Relaxed point defects in Bi2Mg4O9 (P-3c1)

Each is one defect in a periodic cell, named by the atoms that it adds and removes. Nearby atoms may have rearranged, and its site needn't be the most stable one. Unless it was free, the lattice is the bulk crystal's, which may come from another functional.

Mg in place of one Bi atom (Bi15Mg33O72, charge -3), loosely relaxed in r2SCAN:
120
Lattice="10.5745 0 0 5.2873 9.1578 0 0 0 14.2291" pbc="T T T"
Mg 5.286 3.051 0.241
Mg 10.577 3.018 0.258
Mg 7.899 7.644 0.258
Mg 13.244 7.649 0.257
O 3.43 0.142 1.135
O 8.734 2.9 1.135
O 3.694 6.113 1.135
O 8.71 0.141 1.16
O 1.056 1.541 1.161
O 6.346 1.565 1.171
O 3.469 2.878 1.17
O 6.043 4.712 1.171
O 11.318 4.71 1.178
O 8.996 6.157 1.179
O 11.408 7.445 1.178
O 6.094 7.474 1.161
Bi 7.932 4.583 2.013
Bi 13.211 4.576 2.019
Bi 10.578 9.153 2.014
Bi 10.571 0 2.185
Mg 2.622 1.502 2.655
Mg 7.961 1.518 2.655
Mg 5.277 6.134 2.655
Mg 10.574 6.103 2.694
O 1.61 0.059 3.542
O 4.506 1.37 3.543
O 9.716 1.364 3.542
O 7.134 3.216 3.544
O 4.223 4.569 3.544
O 4.533 7.73 3.543
O 12.423 3.214 3.551
O 9.515 4.554 3.553
O 7.149 5.946 3.553
O 12.444 5.963 3.553
O 9.761 7.795 3.553
O 12.15 9.15 3.551
Mg 10.575 2.864 4.511
Mg 5.287 3.051 4.452
Mg 7.768 7.723 4.513
Mg 13.378 7.724 4.51
Bi 7.944 4.599 5.116
Bi 13.191 4.576 5.11
Bi 10.585 9.133 5.112
Mg 5.285 9.155 5.201
O 6.121 1.703 5.921
O 3.705 3.001 5.919
O 6.036 4.446 5.922
O 11.312 4.472 5.938
O 8.792 6.282 5.936
O 11.618 7.557 5.935
O 11.348 1.689 5.976
O 8.972 3.034 5.954
O 14.033 6.25 5.953
O 6.365 7.641 5.977
O 8.718 9.026 5.955
O 14.007 8.977 5.976
Mg 7.995 1.448 6.797
Mg 2.546 1.509 6.797
Mg 5.321 6.199 6.797
Mg 10.573 6.104 6.886
Mg 10.598 3.007 7.295
Mg 5.286 3.051 7.321
Mg 7.878 7.631 7.296
Mg 13.242 7.673 7.296
O 7.162 0.133 8.318
O 4.212 1.587 8.306
O 1.821 2.887 8.318
O 7.092 2.855 8.306
O 4.554 4.716 8.304
O 9.851 4.698 8.32
O 6.876 6.136 8.319
O 12.153 6.182 8.32
O 9.716 7.434 8.321
O 1.933 0.14 8.355
O 9.485 1.603 8.354
O 4.44 7.412 8.356
Bi 0 -0.001 9.047
Bi 7.941 4.559 9.098
Bi 13.228 4.598 9.1
Bi 10.551 9.157 9.098
Mg 2.635 1.537 9.761
Mg 7.923 1.514 9.76
Mg 5.299 6.104 9.76
Mg 10.573 6.105 9.776
O 3.707 0.005 10.678
O 6.068 1.364 10.677
O 11.355 1.365 10.661
O 3.433 3.218 10.676
O 8.714 3.208 10.677
O 6.357 4.574 10.677
O 11.645 4.585 10.677
O 3.437 5.944 10.677
O 8.72 5.935 10.678
O 6.077 7.796 10.661
O 11.352 7.793 10.678
O 14.287 9.152 10.661
Mg 10.578 3.049 11.56
Mg 5.286 3.052 11.565
Mg 7.924 7.628 11.561
Mg 13.217 7.637 11.56
Bi -0.001 -0.001 12.211
Bi 5.278 0.001 12.228
Bi 2.648 4.583 12.225
Bi 7.93 4.569 12.229
O 4.446 1.717 13.032
O 9.738 1.717 13.009
O 6.86 2.99 13.031
O 12.152 3.009 13.034
O 4.55 4.447 13.032
O 9.831 4.442 13.035
O 7.103 6.283 13.035
O 12.383 6.292 13.035
O 9.504 7.578 13.035
O 14.789 7.574 13.009
O 7.192 9.021 13.009
O 12.464 9.019 13.034
Mg 2.621 1.522 14.012
Mg 7.944 1.509 14.013
Mg 5.293 6.126 14.014
Mg 10.573 6.104 14.013

Mg in place of one Bi atom (Bi15Mg33O72, charge -2, atomic moments summing to 0.8 μB), loosely relaxed in r2SCAN:
120
Lattice="10.5745 0 0 5.2873 9.1578 0 0 0 14.2291" pbc="T T T"
Mg 5.286 3.051 0.239
Mg 10.576 3.023 0.252
Mg 7.905 7.642 0.253
Mg 13.241 7.646 0.254
O 3.428 0.141 1.145
O 8.739 2.895 1.146
O 3.697 6.118 1.147
O 8.708 0.139 1.166
O 1.057 1.546 1.162
O 6.352 1.57 1.181
O 3.471 2.873 1.18
O 6.039 4.713 1.179
O 11.315 4.709 1.187
O 8.997 6.158 1.186
O 11.411 7.443 1.186
O 6.099 7.47 1.164
Bi 7.93 4.585 2.003
Bi 13.21 4.574 2.004
Bi 10.583 9.152 2.005
Bi 5.289 9.157 2.156
Mg 2.627 1.505 2.652
Mg 7.961 1.519 2.658
Mg 5.277 6.13 2.652
Mg 10.573 6.104 2.689
O 1.606 0.065 3.545
O 4.509 1.365 3.548
O 9.722 1.354 3.549
O 4.216 4.566 3.547
O 4.541 7.736 3.549
O 7.138 3.222 3.55
O 12.419 3.211 3.567
O 9.508 4.56 3.557
O 7.147 5.949 3.558
O 12.444 5.952 3.557
O 9.767 7.798 3.557
O 12.154 9.148 3.561
Mg 5.288 3.051 4.448
Mg 10.542 2.901 4.476
Mg 7.799 7.722 4.481
Mg 13.362 7.689 4.48
Bi 7.939 4.6 5.116
Bi 13.203 4.581 5.114
Bi 10.582 9.139 5.112
Mg 15.852 9.144 5.079
O 6.116 1.704 5.922
O 3.692 2.993 5.92
O 11.317 4.438 5.934
O 6.032 4.454 5.921
O 8.787 6.287 5.932
O 14.038 6.261 5.95
O 11.646 7.572 5.928
O 6.343 7.661 5.95
O 11.337 1.657 5.979
O 8.974 3.033 5.952
O 8.705 9.019 5.951
O 14.019 9.003 5.981
Mg 2.577 1.499 6.84
Mg 7.971 1.482 6.83
Mg 5.31 6.183 6.828
Mg 10.582 6.101 6.882
Mg 10.585 3.03 7.321
Mg 5.282 3.053 7.33
Mg 7.903 7.619 7.309
Mg 13.237 7.663 7.319
O 1.916 0.13 8.333
O 7.169 0.137 8.319
O 4.212 1.579 8.305
O 9.495 1.592 8.336
O 1.815 2.875 8.315
O 7.094 2.863 8.304
O 4.547 4.719 8.3
O 9.84 4.707 8.314
O 6.871 6.144 8.311
O 12.154 6.168 8.311
O 4.447 7.427 8.338
O 9.731 7.438 8.309
Bi 5.271 -0.001 9.104
Bi 2.651 4.59 9.103
Bi 7.936 4.566 9.105
Bi 15.859 9.156 9.085
Mg 2.638 1.532 9.769
Mg 7.923 1.519 9.768
Mg 5.295 6.104 9.767
Mg 10.573 6.105 9.776
O 3.707 0.002 10.674
O 6.067 1.364 10.676
O 11.359 1.364 10.665
O 3.432 3.218 10.673
O 8.716 3.21 10.673
O 6.356 4.575 10.673
O 11.646 4.583 10.672
O 3.434 5.944 10.672
O 8.718 5.937 10.672
O 6.075 7.794 10.666
O 11.353 7.794 10.675
O 14.285 9.156 10.666
Mg 5.286 3.052 11.567
Mg 10.578 3.051 11.562
Mg 7.926 7.627 11.564
Mg 13.215 7.636 11.564
Bi 5.278 0 12.232
Bi 2.647 4.584 12.23
Bi 7.932 4.57 12.23
Bi 5.286 9.156 12.223
O 4.447 1.716 13.035
O 9.739 1.718 13.014
O 6.861 2.993 13.033
O 12.153 3.009 13.035
O 4.549 4.446 13.033
O 9.831 4.442 13.036
O 7.103 6.283 13.037
O 12.384 6.292 13.039
O 9.505 7.577 13.037
O 14.789 7.574 13.014
O 7.192 9.02 13.013
O 12.464 9.02 13.038
Mg 2.624 1.523 14.009
Mg 7.943 1.512 14.01
Mg 5.293 6.122 14.009
Mg 10.574 6.104 14.01

Bi in place of one O atom (Bi17Mg32O71, charge +1), loosely relaxed in r2SCAN:
120
Lattice="10.5745 0 0 5.2873 9.1578 0 0 0 14.2291" pbc="T T T"
Mg 8.004 7.583 0.219
Mg 13.206 7.745 0.22
Mg 5.163 2.935 0.252
O 8.73 3.033 1.059
O 11.184 4.593 1.094
O 3.373 0.061 1.207
O 8.503 0.249 1.204
O 6.272 1.562 1.192
O 3.272 2.636 1.208
O 9.069 6.111 1.17
O 11.411 7.387 1.155
O 5.803 4.537 1.254
O 3.989 6.688 1.265
O 6.495 7 1.33
Bi 2.847 4.765 1.705
Bi 5.213 8.69 1.693
Bi 7.747 4.718 1.896
Bi 10.577 9.088 1.992
Bi 10.697 2.737 2.247
Mg 10.608 6.056 2.645
Mg 7.842 1.453 2.704
Mg 2.825 1.481 2.828
Mg 5.298 6.045 2.823
O 7.171 3.25 3.506
O 9.682 4.36 3.455
O 9.802 7.749 3.547
O 1.597 0.058 3.582
O 4.604 1.329 3.586
O 4.222 4.51 3.567
O 7.215 5.914 3.611
O 12.431 5.897 3.551
O 4.531 7.792 3.576
O 12.155 9.079 3.557
O 12.29 3.053 3.688
O 9.65 1.568 3.764
Mg 7.955 7.663 4.446
Mg 5.305 3.034 4.463
Mg 13.241 7.59 4.451
Mg 10.574 3.044 4.945
Bi 0.049 0.001 5.047
Bi 2.658 4.58 5.047
Bi 7.936 4.538 5.108
Bi 10.622 9.121 5.124
O 6.158 1.694 5.912
O 3.696 2.989 5.9
O 6.05 4.419 5.912
O 8.82 6.235 5.885
O 14.069 6.267 5.905
O 6.385 7.572 5.895
O 11.675 7.555 5.938
O 8.722 9.001 5.926
O 14.022 9.011 5.912
O 11.362 1.631 6.112
O 8.978 3.083 6.122
O 11.419 4.427 6.071
Mg 5.3 6.102 6.836
Mg 2.661 1.51 6.881
Mg 7.954 1.493 6.883
Mg 10.614 6.088 6.893
Mg 5.286 3.034 7.319
Mg 7.948 7.614 7.312
Mg 13.253 7.617 7.319
Mg 10.61 3.041 7.547
O 6.866 6.145 8.247
O 1.941 0.107 8.312
O 7.201 0.115 8.281
O 4.239 1.56 8.283
O 7.079 2.837 8.292
O 4.569 4.71 8.278
O 12.177 6.177 8.317
O 4.476 7.423 8.288
O 9.755 7.431 8.275
O 9.503 1.566 8.356
O 1.855 2.848 8.361
O 9.856 4.72 8.354
Bi 7.912 4.565 9.038
Bi 2.68 4.6 9.075
Bi 5.317 9.13 9.066
Bi 10.589 9.138 9.072
Mg 2.684 1.521 9.764
Mg 7.925 1.497 9.756
Mg 5.302 6.109 9.753
Mg 10.558 6.107 9.771
O 6.078 1.348 10.634
O 0.811 1.36 10.631
O 8.683 3.206 10.605
O 6.315 4.558 10.625
O 11.675 4.595 10.621
O 8.653 5.953 10.585
O 11.375 7.771 10.649
O 14.301 9.142 10.642
O 3.455 3.223 10.666
O 3.46 5.94 10.677
O 6.09 7.801 10.66
O 9.004 9.143 10.655
Mg 10.566 3.07 11.294
Mg 5.293 3.029 11.542
Mg 7.931 7.621 11.533
Mg 13.244 7.623 11.548
Bi 7.878 4.586 12.123
Bi 10.57 0.04 12.172
Bi 2.643 4.563 12.188
Bi 10.592 9.14 12.162
O 9.842 4.627 12.748
O 4.487 1.695 12.976
O 9.699 1.744 12.984
O 6.852 3.035 13.028
O 12.137 2.954 12.967
O 7.111 6.267 13.013
O 9.498 7.608 13.01
O 12.468 9.019 12.988
O 12.44 6.259 13.087
O 14.855 7.657 13.07
O 4.458 4.434 13.154
O 7.098 9.042 13.159
Mg 2.753 1.495 13.897
Mg 10.432 3.301 13.929
Mg 10.576 6.147 13.937
Mg 7.875 1.522 13.992
Mg 5.342 6.092 14.039

Bi in place of one O atom (Bi17Mg32O71, charge +3), loosely relaxed in r2SCAN:
120
Lattice="10.5745 0 0 5.2873 9.1578 0 0 0 14.2291" pbc="T T T"
Mg 5.276 2.978 0.19
Mg 7.941 7.597 0.21
Mg 13.188 7.669 0.208
O 8.785 3.007 1.051
O 11.375 4.69 1.116
O 11.365 7.414 1.149
O 8.57 0.134 1.216
O 3.325 0.175 1.226
O 6.326 1.573 1.204
O 3.287 2.777 1.24
O 5.89 4.574 1.235
O 9.024 6.095 1.17
O 3.743 6.232 1.184
O 6.251 7.119 1.23
Bi 5.352 8.92 1.726
Bi 7.791 4.646 1.939
Bi 2.764 4.646 1.958
Bi 10.567 9.124 1.979
Bi 10.656 2.783 2.266
Mg 10.582 6.132 2.637
Mg 7.856 1.392 2.715
Mg 5.299 6.087 2.738
Mg 2.829 1.463 2.887
O 9.707 4.386 3.418
O 7.206 3.234 3.526
O 4.224 4.531 3.549
O 12.454 5.873 3.514
O 4.537 7.832 3.479
O 9.779 7.781 3.528
O 12.14 9.063 3.548
O 1.604 0.067 3.609
O 4.617 1.348 3.579
O 12.376 3.143 3.623
O 7.208 5.919 3.57
O 9.673 1.58 3.743
Mg 13.263 7.617 4.423
Mg 5.321 3.014 4.471
Mg 7.962 7.656 4.462
Mg 10.543 3.059 4.956
Bi 5.336 9.138 5.067
Bi 10.626 9.115 5.134
Bi 2.68 4.584 5.16
Bi 7.887 4.563 5.154
O 6.159 1.693 5.906
O 3.708 2.963 5.893
O 5.995 4.425 5.891
O 8.82 6.247 5.863
O 14.097 6.305 5.869
O 11.686 7.525 5.898
O 6.386 7.552 5.882
O 8.721 8.999 5.918
O 14.011 9.014 5.879
O 11.372 1.647 6.066
O 8.959 3.095 6.108
O 11.4 4.438 6.052
Mg 2.654 1.492 6.904
Mg 7.947 1.497 6.898
Mg 5.305 6.111 6.87
Mg 10.607 6.097 6.913
Mg 7.948 7.618 7.338
Mg 13.243 7.624 7.335
Mg 5.288 3.022 7.352
Mg 10.602 3.033 7.571
O 6.873 6.133 8.24
O 1.924 0.103 8.307
O 7.191 0.115 8.273
O 4.232 1.552 8.286
O 1.854 2.849 8.348
O 7.084 2.843 8.29
O 4.549 4.709 8.258
O 9.851 4.719 8.346
O 12.186 6.159 8.296
O 4.475 7.428 8.283
O 9.757 7.433 8.27
O 9.502 1.553 8.351
Bi 2.676 4.591 9.096
Bi 7.917 4.562 9.054
Bi 5.312 9.125 9.09
Bi 10.584 9.137 9.078
Mg 2.676 1.516 9.769
Mg 7.922 1.497 9.764
Mg 5.3 6.1 9.758
Mg 10.562 6.102 9.773
O 0.808 1.339 10.647
O 6.075 1.348 10.64
O 8.69 3.203 10.619
O 6.329 4.559 10.629
O 11.673 4.587 10.629
O 8.667 5.944 10.6
O 11.361 7.774 10.648
O 3.445 3.216 10.67
O 3.461 5.939 10.673
O 6.086 7.785 10.678
O 9.001 9.148 10.666
O 14.293 9.133 10.659
Mg 10.573 3.053 11.273
Mg 5.293 3.035 11.532
Mg 7.939 7.611 11.524
Mg 13.221 7.614 11.541
Bi 7.892 4.585 12.14
Bi 10.553 0.002 12.186
Bi 2.653 4.575 12.191
Bi 10.591 9.147 12.167
O 9.849 4.627 12.797
O 4.512 1.699 13.014
O 9.721 1.713 13.018
O 6.891 3.018 13.04
O 12.172 2.961 13
O 7.108 6.267 13.018
O 12.408 6.272 13.034
O 9.468 7.645 13.035
O 12.457 8.999 13.007
O 4.499 4.401 13.092
O 14.827 7.619 13.104
O 7.064 9.06 13.202
Mg 2.759 1.515 13.853
Mg 10.474 3.275 13.912
Mg 10.564 6.193 13.891
Mg 7.907 1.469 13.978
Mg 5.303 6.056 13.965

Bi in place of one O atom (Bi17Mg32O71, charge +5), loosely relaxed in r2SCAN:
120
Lattice="10.5745 0 0 5.2873 9.1578 0 0 0 14.2291" pbc="T T T"
Mg 5.314 3.01 0.196
Mg 13.193 7.639 0.154
Mg 7.957 7.651 0.205
O 8.845 3.006 1.017
O 11.378 4.618 1.115
O 3.362 0.197 1.225
O 8.681 0.2 1.235
O 6.425 1.541 1.213
O 3.328 2.796 1.237
O 5.955 4.646 1.25
O 9.036 6.128 1.182
O 3.777 6.275 1.227
O 11.414 7.401 1.153
O 6.249 7.209 1.275
Bi 2.784 4.659 1.942
Bi 7.87 4.629 1.954
Bi 5.213 8.773 1.99
Bi 10.591 9.108 1.977
Bi 10.708 2.757 2.195
Mg 10.598 6.117 2.639
Mg 7.811 1.438 2.795
Mg 2.859 1.466 2.847
Mg 5.338 5.965 2.804
O 9.737 4.307 3.347
O 1.48 0.052 3.456
O 7.212 3.24 3.539
O 12.449 5.834 3.516
O 9.784 7.77 3.519
O 12.154 9.037 3.544
O 4.637 1.332 3.561
O 9.707 1.423 3.627
O 12.345 3.083 3.58
O 4.204 4.479 3.555
O 7.241 5.896 3.578
O 4.507 7.692 3.606
Mg 7.976 7.607 4.445
Mg 5.308 2.991 4.483
Mg 13.199 7.572 4.476
Mg 10.559 3.055 4.891
Bi 10.607 9.108 5.14
Bi 7.858 4.547 5.206
Bi 2.673 4.566 5.177
Bi 5.286 9.113 5.2
O 8.661 9.003 5.844
O 6.145 1.684 5.9
O 3.694 2.937 5.875
O 5.957 4.421 5.885
O 8.819 6.234 5.855
O 14.072 6.288 5.892
O 6.392 7.525 5.852
O 11.661 7.519 5.904
O 13.951 9.008 5.893
O 11.388 1.648 6.018
O 8.968 3.035 6.035
O 11.38 4.426 6.025
Mg 2.655 1.488 6.914
Mg 7.919 1.499 6.924
Mg 5.281 6.093 6.896
Mg 10.598 6.088 6.924
Mg 5.273 3.018 7.371
Mg 7.947 7.621 7.352
Mg 13.218 7.618 7.382
Mg 10.591 3.041 7.556
O 6.863 6.137 8.228
O 1.904 0.103 8.284
O 7.184 0.121 8.288
O 4.223 1.541 8.274
O 9.506 1.55 8.331
O 1.846 2.851 8.329
O 7.083 2.861 8.27
O 4.541 4.706 8.261
O 9.828 4.719 8.326
O 12.169 6.151 8.298
O 4.476 7.444 8.272
O 9.754 7.449 8.258
Bi 2.669 4.589 9.095
Bi 7.903 4.573 9.064
Bi 5.309 9.132 9.104
Bi 10.578 9.143 9.086
Mg 2.677 1.525 9.765
Mg 7.92 1.507 9.765
Mg 5.292 6.114 9.765
Mg 10.559 6.108 9.772
O 0.819 1.339 10.647
O 6.079 1.361 10.646
O 8.671 3.221 10.616
O 6.319 4.584 10.638
O 11.672 4.595 10.623
O 8.661 5.969 10.588
O 3.716 0.013 10.677
O 3.451 3.223 10.666
O 3.455 5.952 10.669
O 6.087 7.799 10.699
O 11.359 7.785 10.66
O 14.299 9.147 10.666
Mg 10.561 3.056 11.214
Mg 5.298 3.053 11.532
Mg 7.953 7.629 11.508
Mg 13.225 7.625 11.526
Bi 7.886 4.632 12.129
Bi 5.32 0.012 12.172
Bi 10.557 0.02 12.202
Bi 2.66 4.583 12.175
O 9.844 4.682 12.776
O 4.552 1.72 13.034
O 9.711 1.748 12.974
O 12.189 2.972 12.991
O 7.112 6.315 13.043
O 12.411 6.267 13.047
O 9.466 7.689 13.043
O 12.479 9.018 13.033
O 6.897 3.074 13.057
O 4.489 4.423 13.12
O 14.827 7.64 13.123
O 7.004 9.121 13.317
Mg 2.782 1.555 13.836
Mg 10.483 3.306 13.84
Mg 7.92 1.539 13.899
Mg 5.3 6.084 13.937
Mg 10.555 6.223 13.868

Bi in place of one O atom (Bi17Mg32O71, charge +2, atomic moments summing to 0.9 μB), loosely relaxed in r2SCAN:
120
Lattice="10.5745 0 0 5.2873 9.1578 0 0 0 14.2291" pbc="T T T"
Mg 5.246 2.959 0.214
Mg 7.951 7.592 0.211
Mg 13.204 7.7 0.216
O 8.768 3.002 1.059
O 11.225 4.676 1.081
O 11.377 7.411 1.147
O 3.336 0.112 1.224
O 8.579 0.169 1.207
O 6.321 1.562 1.199
O 3.322 2.65 1.227
O 5.877 4.573 1.232
O 9.002 6.112 1.175
O 3.83 6.399 1.198
O 6.303 7.126 1.252
Bi 5.354 8.911 1.739
Bi 2.81 4.694 1.814
Bi 7.785 4.649 1.937
Bi 10.568 9.114 1.984
Bi 10.702 2.813 2.269
Mg 10.593 6.111 2.635
Mg 7.872 1.402 2.711
Mg 5.29 6.088 2.749
Mg 2.829 1.476 2.886
O 9.689 4.387 3.44
O 7.199 3.228 3.524
O 12.439 5.88 3.528
O 4.537 7.837 3.494
O 9.789 7.77 3.539
O 12.148 9.068 3.549
O 1.612 0.055 3.611
O 4.618 1.341 3.587
O 4.236 4.53 3.565
O 7.206 5.914 3.579
O 9.683 1.572 3.743
O 12.325 3.07 3.706
Mg 13.253 7.598 4.424
Mg 5.313 3.03 4.47
Mg 7.963 7.651 4.46
Mg 10.576 3.037 4.964
Bi 2.674 4.583 5.089
Bi 7.912 4.55 5.136
Bi 5.331 9.14 5.063
Bi 10.629 9.118 5.132
O 6.16 1.694 5.911
O 3.705 2.98 5.902
O 6.026 4.42 5.907
O 8.82 6.243 5.872
O 14.084 6.29 5.881
O 11.68 7.536 5.915
O 6.384 7.555 5.888
O 8.724 8.999 5.924
O 14.008 9.011 5.888
O 11.361 1.621 6.108
O 8.973 3.085 6.11
O 11.418 4.43 6.068
Mg 2.66 1.501 6.895
Mg 7.95 1.495 6.891
Mg 5.299 6.103 6.853
Mg 10.613 6.089 6.904
Mg 5.285 3.027 7.337
Mg 7.948 7.616 7.33
Mg 13.246 7.617 7.324
Mg 10.606 3.038 7.565
O 6.867 6.138 8.243
O 1.934 0.102 8.314
O 7.194 0.112 8.275
O 4.235 1.555 8.288
O 7.081 2.841 8.29
O 4.557 4.71 8.271
O 9.849 4.72 8.35
O 12.182 6.167 8.309
O 4.474 7.428 8.281
O 9.757 7.43 8.274
O 9.499 1.56 8.354
O 1.854 2.845 8.358
Bi 2.676 4.594 9.093
Bi 7.911 4.563 9.051
Bi 5.314 9.128 9.078
Bi 10.586 9.136 9.077
Mg 2.679 1.517 9.769
Mg 7.921 1.496 9.759
Mg 5.298 6.105 9.755
Mg 10.557 6.102 9.774
O 6.077 1.345 10.637
O 0.807 1.351 10.64
O 8.68 3.204 10.612
O 6.315 4.557 10.628
O 11.668 4.587 10.627
O 8.654 5.95 10.592
O 11.369 7.769 10.649
O 14.295 9.138 10.649
O 3.447 3.215 10.672
O 3.46 5.939 10.673
O 6.085 7.794 10.666
O 9.003 9.145 10.662
Mg 10.561 3.06 11.287
Mg 5.29 3.028 11.537
Mg 7.931 7.62 11.53
Mg 13.232 7.616 11.545
Bi 7.876 4.588 12.13
Bi 10.557 0.02 12.175
Bi 2.645 4.57 12.185
Bi 10.595 9.137 12.164
O 9.835 4.627 12.768
O 4.508 1.691 12.997
O 9.713 1.732 12.999
O 6.876 3.021 13.036
O 12.156 2.963 13.001
O 7.099 6.271 13.013
O 9.476 7.628 13.025
O 12.466 9.007 13
O 4.477 4.41 13.122
O 12.416 6.267 13.051
O 14.833 7.635 13.075
O 7.083 9.053 13.169
Mg 2.76 1.503 13.867
Mg 10.446 3.296 13.923
Mg 10.559 6.172 13.914
Mg 7.904 1.485 13.986
Mg 5.305 6.082 13.991

Bi in place of one O atom (Bi17Mg32O71, charge +4, atomic moments summing to 0.9 μB), loosely relaxed in r2SCAN:
120
Lattice="10.5745 0 0 5.2873 9.1578 0 0 0 14.2291" pbc="T T T"
Mg 5.298 2.989 0.193
Mg 7.961 7.613 0.202
Mg 13.188 7.645 0.176
O 8.809 3.005 1.04
O 11.375 4.649 1.118
O 3.341 0.183 1.222
O 8.584 0.175 1.234
O 6.374 1.556 1.212
O 3.308 2.786 1.235
O 5.925 4.596 1.247
O 9.037 6.106 1.173
O 3.764 6.251 1.205
O 11.392 7.409 1.151
O 6.282 7.124 1.264
Bi 5.303 8.824 1.828
Bi 2.772 4.648 1.953
Bi 7.834 4.639 1.953
Bi 10.575 9.114 1.98
Bi 10.678 2.75 2.237
Mg 10.59 6.123 2.637
Mg 7.83 1.431 2.773
Mg 5.316 6.016 2.775
Mg 2.844 1.473 2.863
O 9.725 4.347 3.379
O 1.53 0.067 3.502
O 7.204 3.244 3.542
O 12.451 5.857 3.514
O 4.522 7.77 3.521
O 9.778 7.775 3.521
O 12.145 9.054 3.545
O 4.624 1.342 3.57
O 12.363 3.12 3.605
O 4.212 4.502 3.555
O 7.223 5.91 3.578
O 9.677 1.54 3.72
Mg 7.962 7.64 4.444
Mg 13.231 7.596 4.443
Mg 5.312 3.004 4.48
Mg 10.538 3.06 4.933
Bi 5.303 9.137 5.108
Bi 10.615 9.112 5.135
Bi 2.674 4.576 5.167
Bi 7.869 4.562 5.183
O 6.148 1.689 5.905
O 3.699 2.952 5.886
O 5.972 4.426 5.892
O 8.817 6.248 5.856
O 14.084 6.301 5.875
O 11.673 7.523 5.897
O 6.383 7.552 5.854
O 8.685 9.006 5.872
O 13.979 9.011 5.88
O 11.377 1.645 6.041
O 11.388 4.434 6.04
O 8.956 3.079 6.09
Mg 2.651 1.492 6.908
Mg 7.932 1.498 6.911
Mg 5.292 6.11 6.879
Mg 10.601 6.095 6.916
Mg 7.945 7.624 7.339
Mg 5.278 3.022 7.363
Mg 13.231 7.622 7.354
Mg 10.596 3.039 7.569
O 6.87 6.136 8.229
O 1.914 0.105 8.297
O 7.187 0.117 8.279
O 4.227 1.546 8.279
O 9.503 1.551 8.342
O 1.851 2.852 8.339
O 7.081 2.851 8.284
O 4.544 4.712 8.259
O 9.84 4.723 8.337
O 12.178 6.156 8.295
O 4.476 7.438 8.278
O 9.756 7.445 8.26
Bi 2.673 4.592 9.099
Bi 7.911 4.567 9.061
Bi 5.31 9.129 9.1
Bi 10.582 9.141 9.087
Mg 2.677 1.521 9.767
Mg 7.923 1.501 9.766
Mg 5.298 6.106 9.76
Mg 10.562 6.106 9.77
O 0.813 1.34 10.65
O 6.079 1.355 10.643
O 8.686 3.209 10.618
O 6.327 4.57 10.632
O 11.675 4.594 10.625
O 8.668 5.955 10.592
O 3.713 0 10.672
O 3.451 3.219 10.665
O 3.463 5.947 10.673
O 6.087 7.792 10.69
O 11.363 7.778 10.652
O 14.296 9.139 10.667
Mg 10.572 3.06 11.253
Mg 5.297 3.043 11.531
Mg 7.948 7.615 11.513
Mg 13.224 7.618 11.535
Bi 7.893 4.603 12.131
Bi 10.558 0.012 12.195
Bi 2.661 4.577 12.18
Bi 10.601 9.155 12.165
O 9.85 4.643 12.786
O 4.533 1.705 13.024
O 9.719 1.721 13.015
O 6.894 3.043 13.046
O 12.181 2.967 12.989
O 7.114 6.286 13.026
O 12.414 6.267 13.04
O 9.473 7.66 13.035
O 12.47 9.006 13.02
O 4.499 4.409 13.104
O 14.838 7.634 13.134
O 7.034 9.085 13.268
Mg 2.771 1.535 13.842
Mg 7.91 1.509 13.937
Mg 10.484 3.286 13.886
Mg 10.564 6.199 13.88
Mg 5.311 6.059 13.955
